Relaxed structures from a DFT study of MeOH adsorbed on bare monoclinic WO3(001)

They can include metastable forms and reference structures, such as a clean host or a free molecule. Learned potentials proposed many of the starting structures, and made any amorphous part.

A slab (CH4O97W32), relaxed in r2SCAN+rVV10 with the first 64 atoms held:
134
Lattice="10.4162 0 0 -0.0416 10.4161 0 0 0 33" pbc="T T F"
O 4.424 1.112 5
O 9.318 1.441 5.007
O 9.612 6.32 5
O 4.089 6.649 5.007
W 4.149 1.048 6.661
W 9.277 1.123 6.662
O 8.126 4.812 6.746
O 2.88 4.854 6.699
W 4.048 6.331 6.662
W 9.336 6.256 6.661
O 2.897 10.02 6.746
O 8.067 10.062 6.699
O 2.665 2.281 6.782
O 5.561 5.127 6.781
O 7.852 7.489 6.782
O 0.332 10.335 6.781
O 7.856 2.3 7.171
O 0.109 2.528 7.24
O 5.28 2.561 7.194
O 0.368 5.108 7.168
O 2.628 7.508 7.171
O 5.297 7.737 7.24
O 0.051 7.769 7.194
O 5.555 10.316 7.168
W 1.564 3.659 7.407
W 6.673 3.763 7.408
W 6.751 8.867 7.407
W 1.444 8.971 7.408
O 9.296 0.739 8.964
O 3.805 1.02 8.976
O 4.067 5.947 8.964
O 8.992 6.228 8.976
O 1.916 3.687 9.095
O 6.723 4.072 9.104
O 7.103 8.895 9.095
O 1.494 9.28 9.104
W 4.215 0.994 10.665
W 9.344 1.102 10.664
O 0.459 2.131 10.727
O 5.624 2.179 10.667
O 8.207 2.538 10.728
O 0.05 4.708 10.725
W 9.402 6.202 10.665
W 4.115 6.31 10.664
O 5.646 7.339 10.727
O 0.395 7.387 10.667
O 2.978 7.746 10.728
O 5.237 9.916 10.725
O 3.039 2.491 11.233
O 5.211 4.751 11.222
O 2.626 5.152 11.223
O 8.226 7.699 11.233
O -0.018 9.959 11.222
O 7.813 10.36 11.223
W 1.601 3.622 11.293
W 6.707 3.693 11.293
O 7.883 5.107 11.284
W 6.788 8.83 11.293
W 1.478 8.902 11.293
O 2.654 10.315 11.284
O 4.554 1.029 12.857
O 9.432 1.367 12.868
O 9.741 6.237 12.857
O 4.203 6.575 12.868
O 6.736 3.247 12.975
O 1.2 3.585 12.987
O 1.51 8.459 12.978
O 6.388 8.791 12.987
W 9.463 0.913 14.547
W 4.154 0.981 14.548
O 3.066 4.713 14.539
W 4.236 6.119 14.546
O 8.25 9.923 14.541
O 2.721 2.121 14.602
O 8.322 4.666 14.604
O 5.746 5.081 14.612
W 9.342 6.185 14.562
O 7.919 7.34 14.626
O 3.098 9.873 14.597
O 0.514 10.287 14.615
O 7.967 2.082 15.111
O 5.292 2.49 15.125
O 0.495 5.117 15.118
O 2.744 7.29 15.117
O 0.079 7.697 15.137
O 5.675 10.333 15.101
O 0.133 2.435 15.186
W 6.819 3.507 15.174
W 1.542 3.608 15.171
O 5.323 7.644 15.183
W 1.598 8.717 15.171
W 6.725 8.825 15.174
O 9.432 0.525 16.714
O 3.84 0.905 16.75
O 4.228 5.726 16.718
O 1.997 3.57 16.85
O 9.041 6.108 16.753
O 6.872 3.88 16.873
O 7.122 8.838 16.866
O 1.685 9.125 16.868
W 9.496 0.846 18.407
W 4.209 0.956 18.435
W 4.282 6.051 18.412
W 9.444 6.166 18.45
O 0.464 7.314 18.404
O 0.186 4.659 18.52
O 0.482 2.021 18.625
O 5.646 2.082 18.578
O 8.317 2.314 18.632
O 5.662 7.253 18.628
O 3.099 7.524 18.626
O 5.332 9.912 18.702
O 8.274 7.566 18.968
O 0.139 9.874 19.013
O 3.088 2.312 19.075
W 6.918 3.509 19.15
W 1.608 3.565 19.134
O 5.378 4.685 19.055
O 2.818 5.012 19.089
O 8.067 4.962 19.12
W 1.678 8.706 19.094
O 7.997 10.237 19.113
W 6.817 8.767 19.16
O 2.83 10.162 19.189
O 9.974 6.229 20.654
O 1.499 8.248 20.731
O 6.883 3.179 20.809
O 1.268 3.536 20.788
O 6.564 8.652 20.829
H 0.211 6.925 20.865
H 8.567 5.106 21.627
C 9.045 6.073 21.747
H 8.298 6.868 21.724
H 9.601 6.094 22.682

A slab (CH4O97W32), relaxed in r2SCAN+rVV10 with the first 64 atoms held:
134
Lattice="10.4162 0 0 -0.0416 10.4161 0 0 0 33" pbc="T T F"
O 4.424 1.112 5
O 9.318 1.441 5.007
O 9.612 6.32 5
O 4.089 6.649 5.007
W 4.149 1.048 6.661
W 9.277 1.123 6.662
O 8.126 4.812 6.746
O 2.88 4.854 6.699
W 4.048 6.331 6.662
W 9.336 6.256 6.661
O 2.897 10.02 6.746
O 8.067 10.062 6.699
O 2.665 2.281 6.782
O 5.561 5.127 6.781
O 7.852 7.489 6.782
O 0.332 10.335 6.781
O 7.856 2.3 7.171
O 0.109 2.528 7.24
O 5.28 2.561 7.194
O 0.368 5.108 7.168
O 2.628 7.508 7.171
O 5.297 7.737 7.24
O 0.051 7.769 7.194
O 5.555 10.316 7.168
W 1.564 3.659 7.407
W 6.673 3.763 7.408
W 6.751 8.867 7.407
W 1.444 8.971 7.408
O 9.296 0.739 8.964
O 3.805 1.02 8.976
O 4.067 5.947 8.964
O 8.992 6.228 8.976
O 1.916 3.687 9.095
O 6.723 4.072 9.104
O 7.103 8.895 9.095
O 1.494 9.28 9.104
W 4.215 0.994 10.665
W 9.344 1.102 10.664
O 0.459 2.131 10.727
O 5.624 2.179 10.667
O 8.207 2.538 10.728
O 0.05 4.708 10.725
W 9.402 6.202 10.665
W 4.115 6.31 10.664
O 5.646 7.339 10.727
O 0.395 7.387 10.667
O 2.978 7.746 10.728
O 5.237 9.916 10.725
O 3.039 2.491 11.233
O 5.211 4.751 11.222
O 2.626 5.152 11.223
O 8.226 7.699 11.233
O -0.018 9.959 11.222
O 7.813 10.36 11.223
W 1.601 3.622 11.293
W 6.707 3.693 11.293
O 7.883 5.107 11.284
W 6.788 8.83 11.293
W 1.478 8.902 11.293
O 2.654 10.315 11.284
O 4.554 1.029 12.857
O 9.432 1.367 12.868
O 9.741 6.237 12.857
O 4.203 6.575 12.868
O 6.732 3.252 12.976
O 1.196 3.59 12.986
O 1.506 8.459 12.976
O 6.387 8.799 12.989
W 9.458 0.921 14.548
W 4.143 0.99 14.547
O 3.053 4.724 14.547
W 9.329 6.193 14.547
O 8.25 9.925 14.538
O 2.718 2.138 14.599
O 8.315 4.667 14.598
O 5.735 5.083 14.638
W 4.227 6.128 14.561
O 7.907 7.34 14.606
O 3.086 9.884 14.604
O 0.507 10.293 14.61
O 7.962 2.078 15.102
O 5.291 2.491 15.129
O 0.478 5.123 15.118
O 2.74 7.307 15.121
O 0.062 7.695 15.125
O 5.669 10.336 15.113
O 0.127 2.44 15.183
W 6.817 3.509 15.177
W 1.532 3.622 15.173
O 5.328 7.653 15.193
W 1.58 8.724 15.172
W 6.723 8.836 15.169
O 9.438 0.533 16.741
O 3.816 0.932 16.727
O 4.193 5.757 16.745
O 9.005 6.116 16.727
O 1.951 3.592 16.862
O 6.911 3.859 16.878
O 7.175 8.846 16.855
O 1.617 9.13 16.864
W 9.519 0.847 18.437
W 4.186 0.958 18.412
W 9.378 6.155 18.41
O 5.711 7.282 18.445
W 4.297 6.096 18.453
O 3.067 7.567 18.512
O 0.482 2.041 18.628
O 5.651 2.062 18.588
O 0.144 4.696 18.648
O 0.409 7.284 18.564
O 5.339 9.911 18.616
O 8.316 2.29 18.703
O 3.097 2.342 19.044
O 5.392 4.662 18.976
O 8.278 7.537 19.029
O 2.796 5.024 19.068
W 1.688 8.688 19.127
W 6.801 8.778 19.094
O 0.141 9.887 19.075
O 2.833 10.187 19.147
O 7.996 10.208 19.143
W 6.896 3.49 19.163
W 1.622 3.587 19.151
O 8.067 4.962 19.156
O 4.395 6.591 20.661
O 6.391 8.563 20.74
O 6.802 3.195 20.826
O 1.348 3.518 20.82
O 1.685 8.304 20.773
H 5.089 7.239 20.887
H 3.262 5.155 21.579
H 5.024 4.922 21.749
C 4.215 5.652 21.743
H 4.184 6.203 22.681

A slab (CH4O97W32), relaxed in r2SCAN+rVV10 with the first 64 atoms held:
134
Lattice="10.4162 0 0 -0.0416 10.4161 0 0 0 33" pbc="T T F"
O 4.424 1.112 5
O 9.318 1.441 5.007
O 9.612 6.32 5
O 4.089 6.649 5.007
W 4.149 1.048 6.661
W 9.277 1.123 6.662
O 8.126 4.812 6.746
O 2.88 4.854 6.699
W 4.048 6.331 6.662
W 9.336 6.256 6.661
O 2.897 10.02 6.746
O 8.067 10.062 6.699
O 2.665 2.281 6.782
O 5.561 5.127 6.781
O 7.852 7.489 6.782
O 0.332 10.335 6.781
O 7.856 2.3 7.171
O 0.109 2.528 7.24
O 5.28 2.561 7.194
O 0.368 5.108 7.168
O 2.628 7.508 7.171
O 5.297 7.737 7.24
O 0.051 7.769 7.194
O 5.555 10.316 7.168
W 1.564 3.659 7.407
W 6.673 3.763 7.408
W 6.751 8.867 7.407
W 1.444 8.971 7.408
O 9.296 0.739 8.964
O 3.805 1.02 8.976
O 4.067 5.947 8.964
O 8.992 6.228 8.976
O 1.916 3.687 9.095
O 6.723 4.072 9.104
O 7.103 8.895 9.095
O 1.494 9.28 9.104
W 4.215 0.994 10.665
W 9.344 1.102 10.664
O 0.459 2.131 10.727
O 5.624 2.179 10.667
O 8.207 2.538 10.728
O 0.05 4.708 10.725
W 9.402 6.202 10.665
W 4.115 6.31 10.664
O 5.646 7.339 10.727
O 0.395 7.387 10.667
O 2.978 7.746 10.728
O 5.237 9.916 10.725
O 3.039 2.491 11.233
O 5.211 4.751 11.222
O 2.626 5.152 11.223
O 8.226 7.699 11.233
O -0.018 9.959 11.222
O 7.813 10.36 11.223
W 1.601 3.622 11.293
W 6.707 3.693 11.293
O 7.883 5.107 11.284
W 6.788 8.83 11.293
W 1.478 8.902 11.293
O 2.654 10.315 11.284
O 4.554 1.029 12.857
O 9.432 1.367 12.868
O 9.741 6.237 12.857
O 4.203 6.575 12.868
O 6.732 3.252 12.976
O 1.196 3.59 12.986
O 1.506 8.459 12.976
O 6.387 8.798 12.989
W 9.458 0.92 14.548
W 4.143 0.989 14.547
O 3.053 4.724 14.546
W 9.33 6.192 14.547
O 8.251 9.924 14.538
O 2.718 2.137 14.6
O 8.315 4.666 14.598
O 5.735 5.083 14.638
W 4.227 6.128 14.561
O 7.907 7.339 14.606
O 3.086 9.883 14.604
O 0.507 10.293 14.61
O 7.963 2.077 15.101
O 5.291 2.49 15.129
O 0.479 5.123 15.117
O 2.74 7.306 15.12
O 0.062 7.694 15.125
O 5.67 10.335 15.113
O 0.128 2.439 15.184
W 6.817 3.509 15.177
W 1.532 3.621 15.173
O 5.328 7.652 15.193
W 1.58 8.724 15.172
W 6.724 8.835 15.169
O 9.438 0.532 16.741
O 3.818 0.93 16.728
O 4.193 5.757 16.744
O 9.006 6.114 16.727
O 1.952 3.592 16.861
O 6.912 3.858 16.878
O 7.176 8.846 16.855
O 1.617 9.129 16.864
W 9.522 0.846 18.437
W 4.187 0.954 18.412
W 9.379 6.151 18.41
O 5.711 7.281 18.444
W 4.299 6.096 18.453
O 3.067 7.567 18.513
O 0.483 2.041 18.625
O 5.652 2.061 18.591
O 0.145 4.695 18.646
O 0.408 7.283 18.565
O 5.34 9.909 18.614
O 8.318 2.29 18.706
O 3.098 2.342 19.043
O 5.393 4.66 18.974
O 8.279 7.536 19.028
O 2.796 5.024 19.07
W 1.688 8.685 19.127
W 6.805 8.777 19.094
O 0.141 9.887 19.075
O 2.833 10.187 19.147
O 7.997 10.209 19.144
W 6.897 3.487 19.163
W 1.626 3.586 19.15
O 8.066 4.962 19.156
O 4.4 6.589 20.66
O 6.394 8.562 20.74
O 6.802 3.196 20.827
O 1.348 3.517 20.818
O 1.687 8.303 20.773
H 5.095 7.237 20.886
H 3.242 5.179 21.586
H 4.999 4.905 21.742
C 4.207 5.654 21.742
H 4.195 6.203 22.681
